Relaxed structures: amorphous SiO2/HfO2 with an oxide layer of 50% Gd and 50% Po

Each slab has the added oxide between SiO2 below and HfO2 above. Learned potentials melted, quenched and relaxed it. DFT then relaxed only its middle, for up to 12 steps.

A slab (Gd4Hf24O110Po4Si24), relaxed in r2SCAN:
166
Lattice="10.5 0 0 0 10.5 0 0 0 30" pbc="T T F"
O 1.498 8.148 5.458
O 4.139 8.991 5.588
O 9.318 9.075 5.56
O 6.758 9.815 5.827
O 3.448 6.298 5.878
Si 2.994 7.885 6.061
Si 0.307 8.926 6.249
O 0.81 10.486 6.352
Si 5.265 9.789 6.514
Si 8.231 9.89 6.486
O 5.073 0.924 6.688
O 8.931 0.849 6.877
O 4.364 3.748 6.918
O 0.397 2.699 7.13
Si 3.603 5.219 7.138
Si 0.012 1.104 7.24
Si 4.455 2.186 7.525
O 2.082 4.79 7.569
O 2.952 1.601 7.724
O 2.825 8.132 7.669
O 10.45 8.149 7.667
O 5.263 8.869 7.891
O 8.076 9.159 7.919
Si 1.056 3.74 8.239
O 4.382 6.175 8.246
O 8.307 6.559 8.338
Si 4.171 7.804 8.527
Si 9.045 8.014 8.497
O 0.596 0.721 8.739
O 5.297 2.321 8.924
O 6.665 4.502 9.039
O 10.365 4.466 9.045
Si 2.056 1.378 9.057
O 1.804 2.926 9.491
Si 7.465 5.802 9.575
Si 6.54 2.993 9.749
O 7.65 1.868 10.038
O 9.376 8.436 10.048
O 3.861 8.451 9.978
O 2.831 0.473 10.123
O 0.57 6.435 10.401
O 6.464 6.79 10.402
Si 10.165 5.078 10.545
O 8.591 5.394 10.669
O 1.401 8.923 10.794
Si 2.915 9.478 10.808
Si 0.168 7.908 10.92
O 6.096 3.517 11.227
Gd 7.698 0.147 11.621
O 0.065 4.256 11.882
Si 6.003 7.333 11.891
O 3.2 4.794 12.042
O 4.396 7.076 12.031
O 6.487 8.853 12.031
Po 2.134 3.13 12.303
O 3.464 9.769 12.294
O 10.161 7.763 12.427
Si 6.71 3.172 12.664
O 3.693 1.903 12.849
Si 3.404 6.165 12.916
O 6.86 1.614 13.033
O 6.553 6.426 13.189
O 2.013 6.891 13.21
O 8.078 3.867 13.282
Si 3.184 0.447 13.402
O 8.887 10.164 13.366
O 1.575 0.588 13.597
O 5.618 3.867 13.642
Si 0.529 7.324 13.737
O 1.493 3.717 14.093
Hf 9.933 4.061 14.065
Si 5.775 5.373 14.192
O 4.209 5.863 14.323
O 9.673 2.074 14.49
O 10.266 6.109 14.484
O 4.072 0.135 14.716
Hf 10.388 0.16 14.655
O 0.59 8.581 14.724
Po 7.263 9.107 14.894
Gd 7.397 2.609 15.47
O 6.578 5.093 15.579
O 6.522 0.349 15.762
Si 4.907 0.849 15.934
O 5.16 2.428 15.934
O 9.272 4.176 16.027
O 8.909 9.395 15.978
O 6.352 7.863 16.207
O 0.623 0.403 16.497
Po 2.682 4.154 16.58
Gd 10.293 7.63 16.77
O 1.006 3.015 16.858
O 1.694 5.895 16.88
Si 9.922 3.235 17.214
Hf 6.454 6.151 17.232
O 4.269 0.304 17.295
O 8.791 2.047 17.262
O 4.481 6.086 17.326
O 1.725 8.553 17.317
O 8.395 6.689 17.596
Hf 2.965 7.144 18.02
Po 1.464 10.46 18.231
O 3.173 3.835 18.465
O 9.935 3.956 18.71
O 10.174 9.431 18.724
O 7.059 4.759 18.77
Gd 8.437 0.525 18.979
O 3.744 8.821 18.99
O 6.719 9.52 18.989
Hf 4.939 0.172 19.183
O 6.244 1.761 19.224
O 0.091 6.874 19.152
Hf 8.958 5.743 19.275
O 0.256 1.434 19.387
O 2.713 6.518 19.814
O 3.458 1.375 19.853
Hf 3.326 3.244 20.314
Hf 6.885 3.367 20.254
O 8.431 2.059 20.546
O 5.4 7.142 20.454
O 8.446 7.209 20.522
Hf 10.268 8.375 20.483
Hf 10.242 2.899 20.563
Hf 6.842 8.424 20.644
Hf 3.594 7.937 20.804
O 5.091 3.983 20.925
O 8.695 4.475 20.925
O 1.622 9.059 20.928
O 1.538 3.839 20.962
O 5.089 9.674 21.028
O 8.68 9.677 20.954
O 3.354 0.849 22.571
O 6.874 0.851 22.576
O 10.369 0.856 22.577
O 3.37 6.102 22.575
O 6.852 6.104 22.576
O 10.37 6.106 22.571
O 3.363 3.572 22.758
O 6.859 3.578 22.764
O 10.364 3.583 22.774
O 3.367 8.825 22.766
O 6.87 8.829 22.773
O 10.369 8.829 22.764
Hf 1.617 4.696 23.055
Hf 5.109 4.698 23.059
Hf 8.611 4.694 23.057
Hf 1.618 9.946 23.057
Hf 5.117 9.94 23.055
Hf 8.621 9.947 23.063
Hf 3.361 2.109 24.152
Hf 6.862 2.112 24.154
Hf 10.365 2.11 24.16
Hf 3.366 7.358 24.158
Hf 6.865 7.358 24.16
Hf 10.369 7.362 24.154
O 1.613 0.818 24.532
O 5.111 0.818 24.519
O 8.619 0.82 24.534
O 1.618 6.069 24.526
O 5.111 6.066 24.537
O 8.614 6.068 24.523
O 1.618 3.26 24.583
O 5.109 3.258 24.583
O 8.607 3.259 24.582
O 1.616 8.51 24.584
O 5.116 8.508 24.585
O 8.621 8.508 24.586

A slab (Gd4Hf24O110Po4Si24), relaxed in r2SCAN:
166
Lattice="10.5 0 0 0 10.5 0 0 0 30" pbc="T T F"
O 9.98 6.447 5.469
O 8.835 9.25 5.49
O 1.002 4.284 5.815
O 8.344 1.584 5.896
Si 9.176 7.733 6.108
O 3.7 4.014 6.233
O 8.813 4.104 6.211
O 4.013 0.08 6.271
O 2.123 1.965 6.336
Si 10.143 5.045 6.31
O 7.734 7.048 6.3
O 5.351 8.254 6.263
Si 8.335 0.041 6.419
O 6.27 3.27 6.481
Si 2.203 3.553 6.641
Si 7.845 2.907 6.732
O 1.362 9.98 6.695
O 6.756 10.362 6.758
Si 2.582 0.539 6.923
O 5.545 5.747 6.851
Si 5.262 9.753 6.887
Si 5.084 4.227 7.049
Si 6.294 7.138 6.981
O 10.095 8.07 7.404
O 9.394 0.018 7.674
Si 0.196 9.522 7.76
O 10.331 5.324 7.912
O 1.98 3.914 8.229
O 7.871 2.614 8.347
O 2.798 0.661 8.523
O 6.611 7.559 8.528
O 4.989 9.603 8.474
O 4.756 4.007 8.619
Si 0.583 4.335 8.959
O 10.26 2.956 9.131
O 0.914 9.46 9.209
Si 5.914 8.683 9.478
Si 8.854 2.418 9.659
Si 2.085 10.434 9.817
O 8.746 0.885 10.073
Si 4.282 4.059 10.13
O 0.509 5.192 10.32
O 3.77 5.577 10.348
O 7.038 9.477 10.287
O 5.007 7.913 10.541
O 3.126 3.08 10.64
O 7.668 5.522 10.632
O 1.567 1.069 10.841
O 2.927 9.47 10.803
O 5.662 3.77 10.959
O 8.802 3.172 11.143
Si 7.964 10.477 11.163
Po 9.425 6.42 11.282
Si 4.319 6.713 11.329
Si 2.155 2.315 11.689
Si 6.598 4.872 11.692
O 9.153 9.569 11.841
O 7.158 0.842 12.225
O 0.857 3.109 12.179
O 5.493 6.014 12.245
O 3.115 7.247 12.233
Si 2.629 8.805 12.271
Si 9.814 3.499 12.406
O 1.019 8.714 12.54
O 9.812 5.11 12.721
O 8.019 7.072 12.82
O 3.058 2.042 12.998
Si 10.262 9.633 13.045
O 7.145 4.303 13.078
O 3.495 9.509 13.414
O 0.258 0.562 13.492
O 9.223 2.731 13.731
Gd 6.901 2.16 13.855
Si 8.066 8.023 14.122
O 6.767 9.002 14.172
O 9.492 8.841 14.287
Si 3.849 2.3 14.378
O 4.879 3.55 14.374
Gd 6.068 5.655 14.601
O 4.925 1.044 14.704
Hf 4.869 9.294 14.838
O 4.689 7.334 15.157
Po 10.122 1.665 15.333
O 8.136 0.995 15.435
O 7.9 7.011 15.402
O 2.908 2.191 15.7
O 10.181 3.498 16.232
O 1.839 5.445 16.346
O 6.833 4.632 16.386
O 3.351 9.797 16.364
O 5.818 9.961 16.598
Po 2.948 7.026 16.714
Hf 4.418 1.073 16.933
Po 7.85 9.821 16.939
Gd 8.735 5.796 17.118
Gd 1.705 3.538 17.319
O 1.119 8.158 17.52
O 6.157 1.873 17.577
O 1.181 0.982 17.695
O 4.289 5.634 17.767
O 3.95 2.934 17.91
Hf 5.75 3.975 17.881
O 8.878 0.777 18.057
O 8.786 7.988 18.145
Hf 2.248 9.806 18.134
O 10.432 5.83 18.669
O 3.367 7.835 18.675
O 3.724 0.561 18.751
O 7.247 5.976 18.832
O 0.21 3.154 19.027
O 7.396 3.355 19.012
O 7.027 9.741 18.998
Hf 0.139 7.775 19.335
Hf 7.207 1.336 19.362
Hf 0.137 1.211 19.467
O 0.784 9.709 19.596
O 2.511 4.324 19.668
Hf 3.742 6.093 19.732
Hf 7.267 7.881 19.757
Hf 3.692 2.524 19.929
O 5.107 4.353 19.886
Hf 0.449 4.709 20.247
O 1.696 6.671 20.414
O 8.877 1.496 20.484
O 1.928 1.707 20.461
O 5.519 1.714 20.45
Hf 7.193 4.676 20.453
O 5.532 6.939 20.476
O 8.986 7.417 20.547
O 9.05 4.712 20.789
O 0.198 3.133 22.084
O 3.696 3.132 22.087
O 7.201 3.136 22.089
O 0.202 8.383 22.096
O 3.711 8.386 22.095
O 7.207 8.387 22.099
O 0.203 0.609 22.278
O 3.702 0.61 22.284
O 7.203 0.613 22.291
O 0.203 5.862 22.282
O 3.702 5.862 22.282
O 7.202 5.863 22.289
Hf 1.952 1.727 22.569
Hf 5.452 1.728 22.575
Hf 8.954 1.728 22.572
Hf 1.953 6.978 22.577
Hf 5.454 6.979 22.581
Hf 8.954 6.981 22.582
Hf 0.2 4.391 23.667
Hf 3.699 4.392 23.668
Hf 7.201 4.393 23.673
Hf 0.205 9.646 23.674
Hf 3.704 9.644 23.676
Hf 7.204 9.645 23.68
O 1.949 3.102 24.037
O 5.45 3.102 24.042
O 8.951 3.104 24.041
O 1.956 8.353 24.046
O 1.951 0.295 24.1
O 5.451 0.295 24.105
O 8.958 0.296 24.102
O 1.951 5.542 24.098
O 5.448 5.542 24.104
O 8.953 5.543 24.102
O 5.455 8.355 24.051
O 8.954 8.354 24.054

A slab (Gd4Hf24O110Po4Si24), relaxed in r2SCAN:
166
Lattice="10.5 0 0 0 10.5 0 0 0 29" pbc="T T F"
O 6.786 10.088 5.026
O 9.535 0.22 5.231
O 4.285 0.281 5.219
O 1.712 0.873 5.154
O 4.627 8.132 5.285
O 4.343 5.45 5.533
O 7.779 2.079 5.585
O 3.583 2.873 5.578
O 2.183 6.984 5.601
Si 5.308 9.598 5.637
Si 8.001 0.454 5.764
Si 3.167 1.306 5.787
O 9.868 6.897 5.91
Si 0.483 0.132 5.966
Si 3.774 6.914 5.997
O 8.024 4.979 6.177
O 0.832 9.074 6.239
Si 4.42 4.039 6.361
Si 0.841 7.464 6.388
Si 7.532 3.424 6.509
O 5.934 3.531 6.567
Si 8.569 6.41 6.8
O 7.524 7.674 7.042
O 5.565 9.463 7.234
O 7.997 10.326 7.293
O 0.487 0.898 7.413
O 3.092 1.121 7.392
O 3.866 6.94 7.641
Si 7.041 9.083 7.795
O 8.294 2.97 7.861
O 3.903 4.361 7.875
O 1.005 6.893 7.912
O 9.058 6.115 8.31
Si 1.804 0.98 8.357
Si 3.947 5.738 8.748
O 0.481 4.389 8.861
Si 0.069 5.976 8.938
O 1.899 10.092 9.195
O 1.814 2.199 9.415
Si 8.337 2.652 9.421
O 7.189 8.909 9.38
O 5.364 5.945 9.515
O 7.284 1.453 9.74
O 9.807 2.201 9.838
O 2.806 5.795 9.901
Si 0.631 3.184 9.951
O 7.926 3.881 10.444
O 0.105 6.4 10.476
Si 1.716 9.689 10.726
O 4.918 1.044 10.884
O 2.264 8.2 10.947
Si 7.384 8.695 10.967
Si 6.529 1.066 11.105
Si 5.552 6.22 11.099
Si 2.693 6.664 11.28
O 6.663 7.32 11.377
O 0.274 9.932 11.377
O 0.766 3.646 11.48
O 8.816 8.422 11.61
O 2.584 0.186 11.702
O 6.921 10.104 11.66
O 5.848 4.786 11.777
O 4.247 6.879 11.765
Si 7.133 3.833 11.861
Si 3.984 0.82 12.185
O 6.835 2.26 12.204
Gd 10.468 5.554 12.467
Si 9.934 9.126 12.523
O 2.071 6.071 12.621
O 3.64 2.22 12.889
O 8.069 4.506 13.03
O 0.259 7.978 13.259
O 4.554 10.273 13.293
O 9.378 10.271 13.568
Po 0.875 2.078 13.746
Po 2.843 8.775 13.81
O 10.409 3.759 14.061
Si 3.986 2.78 14.417
O 4.456 4.283 14.385
O 9.349 5.909 14.878
O 2.394 2.672 15.002
Po 8.341 4.192 14.997
O 4.406 8.181 14.963
O 4.909 1.796 15.248
O 1.989 7.589 15.232
O 2.515 10.183 15.258
Gd 3.693 5.99 15.39
Gd 5.477 10.26 15.445
O 0.055 1.41 15.542
Hf 9.139 10.36 15.565
Hf 0.171 6.904 15.943
O 7.552 1.238 16.043
O 1.635 5.368 16.025
O 7.474 9.109 15.968
O 6.94 5.304 16.118
O 10.333 8.834 16.097
Po 2.441 9.022 17.108
Gd 1.709 2.028 17.17
O 4.085 10.36 17.361
O 0.481 3.759 17.621
O 3.685 6.498 17.572
O 8.975 6.892 17.669
O 3.238 3.578 17.759
O 1.035 7.07 17.817
O 9.048 10.473 17.804
O 8.296 3.493 17.871
Hf 7.783 8.678 17.915
O 1.319 10.479 17.87
Hf 7.555 1.527 18.047
Hf 1.942 5.184 18.048
Hf 7.468 5.42 18.077
O 6.41 7.297 18.369
O 6.54 10.162 18.57
O 5.731 2.016 18.722
O 5.779 4.939 19.05
Hf 4.704 0.111 19.272
O 0.618 1.852 19.318
Hf 4.435 3.417 19.322
Hf 9.911 3.506 19.307
Hf 4.665 6.8 19.266
Hf 10.223 7.092 19.434
Hf 10.354 10.48 19.415
O 0.635 5.241 19.627
O 3.9 8.711 19.622
O 3.459 1.645 19.823
O 8.633 1.709 19.811
O 3.338 5.245 19.826
O 8.602 5.282 19.802
O 0.778 8.748 19.761
O 8.723 8.663 19.767
O 4.609 3.469 21.456
O 9.86 3.465 21.452
O 4.61 6.968 21.454
O 9.859 6.964 21.452
O 4.609 10.466 21.454
O 9.858 10.464 21.453
O 7.332 3.465 21.649
O 2.081 6.967 21.649
O 7.33 6.965 21.648
O 2.081 10.467 21.65
O 7.33 10.465 21.648
O 2.081 3.465 21.651
Hf 3.193 1.716 21.939
Hf 8.444 1.715 21.934
Hf 3.194 5.218 21.938
Hf 8.445 5.215 21.935
Hf 3.195 8.717 21.937
Hf 8.444 8.716 21.935
Hf 0.606 3.465 23.038
Hf 5.859 3.465 23.04
Hf 0.606 6.964 23.038
Hf 5.857 6.964 23.038
Hf 0.608 10.464 23.039
Hf 5.858 10.464 23.039
O 4.56 1.718 23.413
O 9.809 1.718 23.41
O 4.56 5.222 23.414
O 9.81 5.217 23.411
O 4.561 8.718 23.413
O 9.81 8.716 23.41
O 1.752 1.714 23.462
O 7.002 1.715 23.461
O 1.751 5.215 23.46
O 7.002 5.214 23.46
O 1.752 8.716 23.462
O 7.003 8.714 23.458

A slab (Gd4Hf24O110Po4Si24), relaxed in r2SCAN:
166
Lattice="10.5 0 0 0 10.5 0 0 0 29" pbc="T T F"
O 10.209 9.089 5.078
O 5.078 9.391 5.143
O 7.659 10.104 5.068
O 9.969 1.146 5.165
O 5.818 1.536 5.183
O 4.571 6.675 5.259
O 2.568 8.235 5.278
O 1.618 2.688 5.428
Si 6.171 0 5.644
O 4.926 4.071 5.629
Si 9.177 10.267 5.598
O 2.42 5.132 5.669
Si 4.148 8.184 5.732
O 7.561 3.459 5.817
Si 1.2 8.951 5.792
O 1.77 10.483 5.804
Si 0.911 1.338 5.934
Si 6.017 2.934 6.022
Si 4.015 5.354 6.047
Si 1.333 4.062 6.263
O 10.188 4.301 6.269
Si 8.727 3.839 6.907
O 0.701 8.116 7.096
O 9.097 10.41 7.238
O 6.209 0.022 7.274
O 4.386 8.223 7.355
O 0.667 1.459 7.534
O 5.759 2.565 7.593
O 4.184 5.686 7.656
O 1.819 3.884 7.784
O 8.077 5.046 7.768
O 8.884 2.545 7.88
Si 9.695 1.157 8.124
Si 5.887 1.155 8.384
Si 4.749 7.035 8.415
O 6.361 6.863 8.625
Si 0.97 7.788 8.631
O 1.585 6.286 8.762
Si 1.817 4.731 9.145
Si 7.378 5.711 9.108
O 4.559 0.737 9.204
O 7.124 0.971 9.427
O 10.08 8.061 9.404
O 2.043 8.746 9.353
O 9.882 0.855 9.694
O 3.146 4.197 9.931
O 4.168 7.366 9.86
O 6.51 4.668 10.032
O 0.573 4.39 10.128
O 8.358 6.416 10.188
Si 9.029 7.843 10.621
Si 2.991 8.233 10.577
O 7.861 9.058 10.583
Si 7.278 0.059 10.764
Si 4.319 0.459 10.784
O 3.559 9.623 11.19
Si 9.853 1.13 11.289
O 3.543 1.768 11.304
Si 3.368 3.384 11.324
O 5.807 0.214 11.494
Si 6.109 4.799 11.611
O 10.091 2.651 11.723
Si 0.516 3.953 11.689
O 2.363 7.336 11.729
O 8.272 0.872 11.763
O 4.778 3.885 11.923
O 0.232 0.119 12.142
O 5.777 6.289 12.135
O 9.701 7.782 12.078
O 2.045 3.685 12.208
O 7.211 4.059 12.536
O 10.359 5.042 12.661
Gd 0.95 6.954 13.267
Po 6.13 2.206 13.737
Po 9.553 9.961 13.835
Gd 8.624 4.841 14.042
Po 5.603 7.303 13.98
O 7.535 6.8 14.192
O 0.897 9.03 14.231
O 4.312 2.366 14.412
O 9.692 1.22 14.739
O 6.85 0.832 15.098
O 1.664 5.424 15.07
O 7.064 3.476 15.165
O 5.101 5.877 15.256
O 9.867 6.458 15.253
O 2.167 0.613 15.542
O 6.395 8.472 15.711
O 9.914 3.949 15.836
O 3.087 8.138 15.77
O 9.332 9.144 15.796
Si 0.313 5.297 15.996
Hf 8.242 7.541 16.111
Hf 3.321 2.121 16.239
Po 1.577 9.367 16.21
Gd 8.544 2.042 16.393
O 4.163 3.972 16.675
Gd 3.147 6.016 16.687
Hf 6.118 10.207 16.696
Hf 6.077 4.534 16.788
O 4.612 0.905 16.895
O 7.779 5.661 16.944
O 0.856 5.786 17.445
O 7.735 0.33 17.592
O 2.209 2.463 17.857
O 6.719 3.008 17.889
O 8.084 7.989 18.016
O 5.636 5.913 18.319
O 5.76 9.447 18.565
O 2.597 9.547 18.626
O 2.92 6.055 18.878
Hf 7.711 6.218 19.101
O 9.732 9.903 19.101
Hf 7.783 9.631 19.349
O 9.513 5.681 19.36
Hf 0.94 5.904 19.589
Hf 2.746 2.567 19.704
O 4.399 1.284 19.797
Hf 6.029 2.623 19.794
Hf 4.254 9.673 19.791
O 4.339 3.844 19.851
Hf 0.942 9.646 19.852
Hf 4.545 5.935 19.997
O 7.1 0.877 20.262
O 1.667 4.21 20.314
O 6.918 4.479 20.253
O 1.313 7.759 20.297
O 7.303 7.822 20.315
O 1.772 0.883 20.36
O 4.241 7.84 20.394
O 0.407 2.582 21.921
O 5.658 2.585 21.925
O 0.412 6.085 21.923
O 5.661 6.083 21.924
O 0.41 9.587 21.924
O 5.661 9.586 21.925
O 2.936 2.584 22.123
O 8.187 2.583 22.12
O 2.94 6.083 22.121
O 8.189 6.084 22.118
O 2.939 9.584 22.121
O 8.188 9.584 22.127
Hf 1.825 0.833 22.406
Hf 7.075 0.834 22.41
Hf 1.825 4.334 22.407
Hf 7.075 4.334 22.407
Hf 1.827 7.834 22.407
Hf 7.077 7.833 22.409
Hf 4.411 2.583 23.512
Hf 9.662 2.582 23.508
Hf 4.413 6.082 23.511
Hf 9.662 6.082 23.509
Hf 4.413 9.584 23.51
Hf 9.665 9.583 23.512
O 0.461 0.835 23.88
O 3.267 0.834 23.934
O 5.709 0.835 23.883
O 8.519 0.836 23.936
O 0.458 4.333 23.878
O 3.266 4.334 23.936
O 5.708 4.332 23.881
O 8.517 4.334 23.931
O 0.46 7.835 23.879
O 3.269 7.834 23.933
O 5.71 7.832 23.881
O 8.518 7.831 23.935

A slab (Gd4Hf24O110Po4Si24), relaxed in r2SCAN:
166
Lattice="10.5 0 0 0 10.5 0 0 0 30" pbc="T T F"
O 7.376 3.233 5.224
O 6.539 0.26 5.633
Si 7.037 1.801 6.01
O 9.09 5.178 6.125
O 6.461 5.6 6.179
Si 7.638 4.477 6.266
O 8.537 1.467 6.537
O 4.227 7.091 6.638
O 10.352 9.984 6.594
O 5.668 2.308 6.75
O 6.605 8.215 6.697
O 0.634 2.072 6.818
Si 6.073 9.755 6.849
O 10.481 7.232 6.853
Si 5.798 6.813 7.008
O 4.453 9.65 6.986
Si 9.944 0.983 7.124
O 2.06 8.692 7.12
O 3.15 3.108 7.215
O 0.946 4.693 7.226
Si 10.15 5.696 7.25
Si 0.469 8.68 7.37
Si 3.575 8.362 7.456
Si 1.544 3.213 7.556
O 7.687 3.846 7.763
Si 4.573 2.698 7.875
O 6.627 10.364 8.265
O 5.784 6.479 8.615
O 9.738 0.863 8.725
O 9.519 5.755 8.743
O 4.537 1.378 8.831
O 5.279 3.87 8.79
O 3.736 7.984 9.045
O 0.088 8.867 8.952
O 1.504 2.949 9.143
Si 6.876 3.673 9.148
Si 5.978 0.838 9.397
O 6.961 2.122 9.663
Si 4.853 7.078 9.793
Si 10.343 10.274 9.799
Si 8.853 5.637 10.196
O 7.64 4.52 10.271
O 1.063 0.664 10.465
Si 1.493 2.244 10.609
O 4.159 5.871 10.609
O 5.824 0.081 10.796
O 8.129 6.94 10.764
O 5.757 7.942 10.813
O 9.432 9.745 11.013
O 10.066 5.212 11.109
O 2.987 2.382 11.204
O 0.56 2.998 11.748
Si 6.942 7.392 11.802
Si 0.545 4.602 12.214
O 2.055 5.121 12.158
Si 5.741 0.238 12.408
Si 9.327 9.013 12.468
Po 3.957 5.927 12.624
O 7.754 8.554 12.633
O 4.917 1.631 12.674
Si 3.571 2.543 12.705
O 6.229 6.255 12.723
O 10.314 7.72 12.69
O 7.19 0.86 12.981
O 4.397 3.986 12.959
Po 7.124 2.909 13.066
O 5.146 9.493 13.179
O 9.826 10.109 13.544
O 9.049 2.835 13.556
O 10.423 5.199 13.627
O 2.559 2.092 13.851
Si 10.471 6.804 14.053
Hf 10.043 1.308 14.401
O 1.484 6.912 14.704
O 6.409 2.847 14.935
O 4.139 6.686 15.064
O 9.369 7.288 15.094
Gd 5.06 8.955 15.272
O 4.829 0.612 15.735
O 8.679 1.136 15.739
Si 2.724 7.237 15.705
O 0.788 1.147 15.914
Gd 2.939 1.713 15.989
O 2.82 3.937 16.018
O 2.958 8.784 16.01
O 6.971 9.626 16.141
Hf 6.699 1.159 16.214
O 7.665 4.788 16.18
Po 5.608 4.704 16.532
Gd 8.38 8.123 16.816
O 9.933 3.565 16.89
Hf 1.307 4.53 17.047
O 2.452 6.361 17.101
O 6.415 6.844 17.241
Si 8.862 4.73 17.251
O 5.55 2.786 17.398
O 9.943 5.987 17.424
Gd 9.856 1.222 17.741
O 1.738 2.748 17.974
O 7.496 1.302 18.11
O 9.242 9.648 18.453
O 8.098 4.654 18.706
O 4.891 5.174 18.661
O 4.838 10.433 18.755
O 1.368 5.093 19.033
Hf 3.038 6.388 19.096
O 8.425 7.313 19.081
O 1.269 0.594 19.19
Hf 5.855 1.535 19.204
Hf 6.464 6.709 19.263
Hf 10.319 6.542 19.485
O 4.527 7.652 19.453
O 1.616 7.753 19.45
O 9.921 2.657 19.768
Po 1.598 2.454 19.934
O 4.005 2.523 19.869
Hf 8.519 9.18 20.31
Hf 4.887 9.407 20.412
O 6.614 2.948 20.455
Hf 8.456 3.789 20.486
Hf 4.895 4.149 20.528
O 6.662 8.318 20.453
Hf 1.16 9.495 20.482
O 6.441 0.27 20.831
O 10.1 8.065 20.798
O 9.794 5.299 20.896
O 3.312 5.393 20.858
O 6.555 5.431 20.876
O 9.977 0.055 20.993
O 3.029 10.189 20.976
O 1.303 4.095 22.57
O 4.797 4.096 22.569
O 8.3 4.101 22.564
O 1.297 9.347 22.567
O 4.806 9.348 22.565
O 8.296 9.349 22.567
O 1.299 1.371 22.767
O 4.802 1.372 22.761
O 8.3 1.377 22.752
O 1.302 6.621 22.762
O 4.8 6.623 22.759
O 8.299 6.624 22.76
Hf 6.552 0.256 23.049
Hf 6.549 5.508 23.05
Hf 3.049 0.259 23.05
Hf 10.047 0.259 23.051
Hf 3.051 5.506 23.055
Hf 10.049 5.51 23.05
Hf 8.3 2.843 24.146
Hf 4.801 8.093 24.15
Hf 1.3 2.844 24.154
Hf 4.802 2.841 24.152
Hf 1.3 8.093 24.15
Hf 8.299 8.093 24.151
O 3.049 4.135 24.529
O 6.548 4.133 24.52
O 10.048 4.136 24.521
O 3.05 9.386 24.519
O 6.549 9.385 24.526
O 10.045 9.386 24.523
O 3.051 1.694 24.578
O 6.554 1.692 24.575
O 10.045 1.695 24.577
O 3.052 6.945 24.578
O 6.548 6.942 24.577
O 10.05 6.945 24.576
